Relaxed structures: R3c LiTaO3(11-20) on P21/m ZrSe3(001)

1 cell of LiTaO3(11-20) on 2 of ZrSe3(001), with [1-10-1] along [100]; the film is strained by +4.8% and −4.2% in the plane and +0.6% along its normal. The learned potential PET-MAD placed the film on the substrate, for up to three pairs of terminations. DFT then relaxed up to 6 Å on each side of the interface, with the rest of the substrate held and the rest of the film rigid, and the same atoms of each slab alone.

The interface (16 Li, 48 O, 36 Se, 16 Ta and 12 Zr atoms), relaxed in r2SCAN+rVV10:
128
Lattice="0 5.4177 0 -7.522 0 0 0 0 61.44" pbc="T T F"
Se -6.589 2.155 6.85
Se -2.828 2.155 6.85
Se -6.58 5.232 6.825
Se -2.819 5.232 6.825
Zr -4.704 0.978 8.47
Zr -0.943 0.978 8.47
Se -4.701 3.69 9.457
Se -0.94 3.69 9.457
Se -6.583 0.977 10.453
Se -2.822 0.977 10.453
Zr -6.582 3.688 11.439
Zr -2.821 3.688 11.439
Se -4.701 2.49 13.043
Se -0.94 2.49 13.043
Se -4.701 4.844 13.101
Se -0.94 4.844 13.101
Se -6.582 1.056 16.28
Se -2.821 1.056 16.28
Se -6.582 3.41 16.337
Se -2.821 3.41 16.337
Zr -4.701 2.211 17.942
Zr -0.94 2.211 17.942
Se -4.701 4.924 18.914
Se -0.94 4.924 18.914
Se -6.582 2.209 19.93
Se -2.821 2.209 19.93
Zr -6.582 4.922 20.903
Zr -2.821 4.922 20.903
Se -4.701 3.724 22.507
Se -0.94 3.724 22.507
Se -4.701 0.66 22.565
Se -0.94 0.66 22.565
Se -6.582 2.29 25.744
Se -2.821 2.29 25.744
Se -6.582 4.644 25.801
Se -2.821 4.644 25.801
Zr -4.701 3.445 27.406
Zr -0.94 3.445 27.406
Se -4.703 0.732 28.377
Se -0.938 0.733 28.376
Se -6.582 3.454 29.394
Se -2.82 3.463 29.391
Zr -6.585 0.735 30.37
Zr -2.82 0.757 30.366
Se -4.724 2.021 31.828
Se -0.938 2.025 31.836
Se -4.662 5.106 32.164
Se -0.953 5.109 32.165
O -4.283 2.893 34.644
O -1.122 2.95 34.715
O -6.515 4.943 34.868
Li -2.702 1.865 35.392
Ta -4.694 4.45 35.438
O -2.765 5.14 35.424
Ta -0.871 4.526 35.509
Li -6.401 1.494 35.57
O -0.476 0.999 36.543
O -4.95 0.77 36.75
O -5.275 3.545 36.953
O -0.647 3.815 37.23
O -2.771 2.256 37.498
Ta -0.876 1.913 38.119
Ta -4.602 2.009 38.12
Li -6.503 4.295 38.231
Li -2.468 4.248 38.395
O -6.567 2.11 38.731
O -1.48 0.445 39.192
O -4.161 3.702 39.23
O -4.306 1.015 39.724
O -1.371 3.168 39.731
O -6.558 4.832 40.118
Li -2.515 1.678 40.744
Li -6.278 1.672 40.779
Ta -4.606 4.698 40.767
Ta -0.845 4.699 40.757
O -2.797 4.829 41.403
O -0.503 1.071 41.687
O -5.191 3.172 41.785
O -5.19 0.465 42.305
O -0.502 3.778 42.404
O -2.797 2.124 42.69
Ta -4.606 1.991 43.329
Ta -0.845 1.99 43.339
Li -6.276 4.386 43.316
Li -2.517 4.381 43.351
O -6.558 2.12 43.975
O -4.264 3.78 44.259
O -1.43 0.463 44.357
O -1.429 3.174 44.877
O -4.263 1.069 44.976
O -6.558 4.832 45.262
Li -6.278 1.672 45.923
Li -2.515 1.678 45.888
Ta -4.606 4.698 45.91
Ta -0.845 4.699 45.901
O -2.797 4.829 46.547
O -0.503 1.071 46.831
O -5.191 3.172 46.929
O -5.19 0.465 47.449
O -0.502 3.778 47.548
O -2.797 2.124 47.834
Ta -4.606 1.991 48.473
Ta -0.845 1.99 48.482
Li -6.276 4.386 48.46
Li -2.517 4.381 48.495
O -6.558 2.12 49.118
O -4.275 3.776 49.427
O -1.403 0.464 49.502
O -1.48 3.162 50.045
O -4.235 1.064 50.082
O -6.571 4.77 50.448
Li -2.469 1.55 50.851
Li -6.286 1.743 51.069
Ta -0.849 4.64 51.09
Ta -4.58 4.675 51.076
O -2.792 4.966 51.735
O -0.632 1.128 51.983
O -4.968 3.253 52.248
O -5.372 0.598 52.391
O -0.462 3.775 52.703
Li -6.297 4.258 53.541
Ta -0.841 1.861 53.683
Ta -4.678 1.677 53.764
O -2.758 2.449 53.768
Li -2.616 4.616 53.94
O -6.444 2.271 54.346
O -1.089 0.342 54.57
O -4.221 0.206 54.673

The strained slab of R3c LiTaO3(11-20) alone (16 Li, 48 O and 16 Ta atoms), relaxed in r2SCAN+rVV10:
80
Lattice="0 5.4177 0 -7.522 0 0 0 0 33.6" pbc="T T F"
O -4.282 2.967 6.743
O -1.089 3.047 6.836
O -6.481 5.011 7.026
Li -2.671 1.945 7.448
Ta -4.694 4.468 7.626
O -2.751 5.178 7.602
Li -6.357 1.553 7.748
Ta -0.849 4.58 7.701
O -0.457 1.063 8.706
O -4.941 0.746 8.983
O -5.302 3.498 9.088
O -0.636 3.85 9.408
O -2.768 2.296 9.678
Ta -0.864 1.947 10.297
Ta -4.585 2.025 10.306
Li -6.458 4.295 10.421
Li -2.466 4.277 10.568
O -6.563 2.143 10.924
O -1.477 0.477 11.363
O -4.185 3.762 11.379
O -4.295 1.064 11.927
O -1.374 3.202 11.907
O -6.557 4.865 12.293
Li -2.514 1.71 12.919
Ta -4.605 4.731 12.942
Ta -0.843 4.732 12.933
Li -6.277 1.705 12.955
O -2.796 4.862 13.578
O -0.502 1.104 13.862
O -5.189 3.204 13.961
O -5.189 0.498 14.48
O -0.5 3.811 14.579
O -2.796 2.156 14.865
Ta -4.604 2.023 15.505
Ta -0.844 2.022 15.514
Li -6.275 4.419 15.491
Li -2.516 4.414 15.527
O -6.557 2.153 16.15
O -4.263 3.812 16.434
O -1.429 0.496 16.533
O -1.428 3.207 17.052
O -4.261 1.102 17.151
O -6.557 4.865 17.437
Li -6.277 1.705 18.099
Li -2.514 1.71 18.063
Ta -4.605 4.731 18.086
Ta -0.843 4.732 18.077
O -2.796 4.862 18.722
O -0.502 1.104 19.006
O -5.189 3.204 19.105
O -5.189 0.498 19.624
O -0.5 3.811 19.723
O -2.796 2.156 20.009
Ta -4.604 2.023 20.649
Li -6.275 4.419 20.635
Ta -0.844 2.022 20.658
Li -2.516 4.414 20.671
O -6.557 2.153 21.294
O -4.274 3.809 21.603
O -1.401 0.497 21.678
O -1.479 3.195 22.221
O -4.234 1.096 22.257
O -6.57 4.803 22.623
Li -2.468 1.583 23.026
Li -6.285 1.776 23.244
Ta -4.578 4.708 23.252
Ta -0.847 4.673 23.265
O -2.791 4.998 23.91
O -0.631 1.161 24.158
O -4.967 3.286 24.424
O -5.37 0.631 24.566
O -0.46 3.807 24.878
Li -6.295 4.291 25.717
Ta -4.677 1.71 25.939
Ta -0.84 1.894 25.859
O -2.756 2.482 25.943
Li -2.615 4.649 26.115
O -6.443 2.304 26.522
O -1.087 0.374 26.745
O -4.219 0.239 26.848

The interface (16 Li, 48 O, 36 Se, 16 Ta and 12 Zr atoms), relaxed in r2SCAN+rVV10:
128
Lattice="0 5.4177 0 -7.522 0 0 0 0 60.48" pbc="T T F"
Se -6.58 5.232 6.534
Se -2.819 5.232 6.534
Se -6.589 2.155 6.559
Se -2.828 2.155 6.559
Zr -4.704 0.978 8.179
Zr -0.943 0.978 8.179
Se -4.701 3.69 9.167
Se -0.94 3.69 9.167
Se -6.583 0.977 10.162
Se -2.822 0.977 10.162
Zr -6.582 3.688 11.148
Zr -2.821 3.688 11.148
Se -4.701 2.49 12.752
Se -0.94 2.49 12.752
Se -4.701 4.844 12.81
Se -0.94 4.844 12.81
Se -6.582 1.056 15.989
Se -2.821 1.056 15.989
Se -6.582 3.41 16.046
Se -2.821 3.41 16.046
Zr -4.701 2.211 17.651
Zr -0.94 2.211 17.651
Se -4.701 4.924 18.623
Se -0.94 4.924 18.623
Se -6.582 2.209 19.639
Se -2.821 2.209 19.639
Zr -6.582 4.922 20.612
Zr -2.821 4.922 20.612
Se -4.701 3.724 22.216
Se -0.94 3.724 22.216
Se -4.701 0.66 22.274
Se -0.94 0.66 22.274
Se -6.582 2.29 25.453
Se -2.821 2.29 25.453
Se -6.582 4.644 25.51
Se -2.821 4.644 25.51
Zr -4.701 3.445 27.115
Zr -0.94 3.445 27.115
Se -0.949 0.715 28.086
Se -4.702 0.762 28.086
Se -6.584 3.449 29.096
Se -2.822 3.435 29.101
Zr -2.833 0.715 30.08
Zr -6.594 0.755 30.068
Se -0.979 2.034 31.51
Se -4.745 4.835 31.481
Se -4.684 1.733 31.939
Se -0.899 5.125 31.906
O -3.736 4.432 34.208
O -7.293 2.604 34.321
O -2.177 1.232 34.509
Li -2.331 3.314 34.875
Li -5.905 3.764 34.981
O -5.943 0.417 35.064
Ta -3.968 0.554 35.105
Ta -0.329 1.084 35.103
O -3.855 2.473 36.063
O -0.897 4.624 36.081
O -0.615 1.808 36.796
O -3.74 5.287 36.815
O -5.992 3.752 37.066
Ta -0.303 3.601 37.628
Li -1.975 0.488 37.703
Ta -4.083 3.416 37.676
Li -5.714 0.361 37.868
O -2.259 3.582 38.257
O -7.503 5.267 38.647
O -4.725 1.948 38.72
O -0.012 2.575 39.313
O -4.625 4.678 39.255
O -2.271 0.95 39.629
Ta -4.079 0.817 40.269
Ta -0.319 0.816 40.278
Li -5.75 3.213 40.255
Li -1.991 3.207 40.291
O -6.032 0.947 40.914
O -3.737 2.606 41.198
O -0.903 4.707 41.297
O -0.903 2 41.817
O -3.736 5.313 41.916
O -6.032 3.659 42.201
Li -1.988 0.504 42.827
Ta -0.318 3.526 42.841
Li -5.752 0.499 42.863
Ta -4.08 3.525 42.85
O -2.271 3.655 43.486
O -7.499 5.315 43.77
O -4.664 1.998 43.869
O -4.664 4.709 44.389
O -7.497 2.604 44.488
O -2.271 0.95 44.773
Ta -4.079 0.817 45.413
Ta -0.319 0.816 45.422
Li -5.75 3.213 45.399
Li -1.991 3.207 45.435
O -6.032 0.947 46.058
O -3.737 2.606 46.342
O -0.903 4.707 46.441
O -0.903 2 46.961
O -3.736 5.313 47.06
O -6.032 3.659 47.345
Li -5.752 0.499 48.007
Li -1.988 0.504 47.971
Ta -4.08 3.525 47.994
Ta -0.318 3.526 47.985
O -2.271 3.655 48.63
O -0.022 5.295 48.939
O -4.632 1.99 49.021
O -4.697 4.671 49.549
O -7.443 2.572 49.609
O -2.285 0.989 49.996
Li -5.671 3.112 50.362
Li -2.113 3.153 50.544
Ta -4.079 0.688 50.642
Ta -0.313 0.916 50.597
O -6.028 0.893 51.244
O -0.896 4.597 51.448
O -3.921 2.582 51.475
O -0.836 1.995 52.124
O -3.708 5.202 52.232
O -6.1 3.864 53.147
Ta -0.556 3.875 53.117
Ta -4.176 3.259 53.183
Li -5.996 0.565 53.299
Li -2.035 1.153 53.481
O -2.333 3.276 53.828
O -4.643 1.751 54.024
O -0.603 5.417 54.052

The strained slab of R3c LiTaO3(11-20) alone (16 Li, 48 O and 16 Ta atoms), relaxed in r2SCAN+rVV10:
80
Lattice="0 5.4177 0 -7.522 0 0 0 0 33.6" pbc="T T F"
O -0.616 2.724 6.898
O -4.652 4.448 6.904
O -2.369 0.588 7.099
Li -2.072 3.867 7.427
Li -6.043 3.281 7.605
Ta -4.213 0.543 7.75
O -6.134 1.138 7.772
Ta -0.593 1.169 7.815
O -3.75 2.471 8.71
O -0.886 4.72 8.82
O -0.92 1.892 9.485
O -3.949 5.276 9.454
O -6.068 3.607 9.688
Ta -4.114 3.392 10.296
Ta -0.347 3.62 10.338
Li -2.138 0.444 10.381
Li -5.712 0.391 10.578
O -2.325 3.69 10.941
O -7.484 5.282 11.327
O -4.747 1.956 11.386
O -4.674 4.694 11.913
O -0.066 2.59 11.998
O -2.312 0.948 12.303
Ta -4.121 0.815 12.942
Li -5.791 3.211 12.929
Ta -0.36 0.814 12.951
Li -2.032 3.205 12.964
O -6.073 0.945 13.587
O -3.779 2.604 13.872
O -0.945 4.705 13.97
O -0.944 1.998 14.49
O -3.778 5.311 14.589
O -6.073 3.657 14.875
Li -5.793 0.496 15.536
Li -2.03 0.502 15.501
Ta -4.121 3.523 15.523
Ta -0.36 3.523 15.514
O -2.312 3.653 16.159
O -0.018 5.313 16.444
O -4.706 1.996 16.542
O -4.705 4.707 17.062
O -0.017 2.602 17.161
O -2.312 0.948 17.447
Ta -4.121 0.815 18.086
Ta -0.36 0.814 18.095
Li -5.791 3.211 18.073
Li -2.032 3.205 18.108
O -6.073 0.945 18.731
O -3.779 2.604 19.015
O -0.945 4.705 19.114
O -0.944 1.998 19.634
O -3.778 5.311 19.733
O -6.073 3.657 20.018
Li -2.03 0.502 20.645
Li -5.793 0.496 20.68
Ta -4.121 3.523 20.667
Ta -0.36 3.523 20.658
O -2.312 3.653 21.303
O -0.064 5.293 21.612
O -4.674 1.988 21.694
O -4.738 4.669 22.222
O -7.484 2.57 22.282
O -2.327 0.987 22.669
Li -5.712 3.11 23.035
Li -2.155 3.151 23.217
Ta -4.121 0.686 23.315
Ta -0.354 0.914 23.271
O -6.069 0.891 23.917
O -3.962 2.579 24.148
O -0.938 4.595 24.122
O -0.877 1.993 24.797
O -3.749 5.2 24.905
O -6.141 3.861 25.82
Ta -0.598 3.873 25.79
Ta -4.217 3.257 25.856
Li -6.037 0.563 25.972
Li -2.077 1.151 26.154
O -2.375 3.274 26.501
O -4.685 1.749 26.697
O -0.645 5.415 26.725
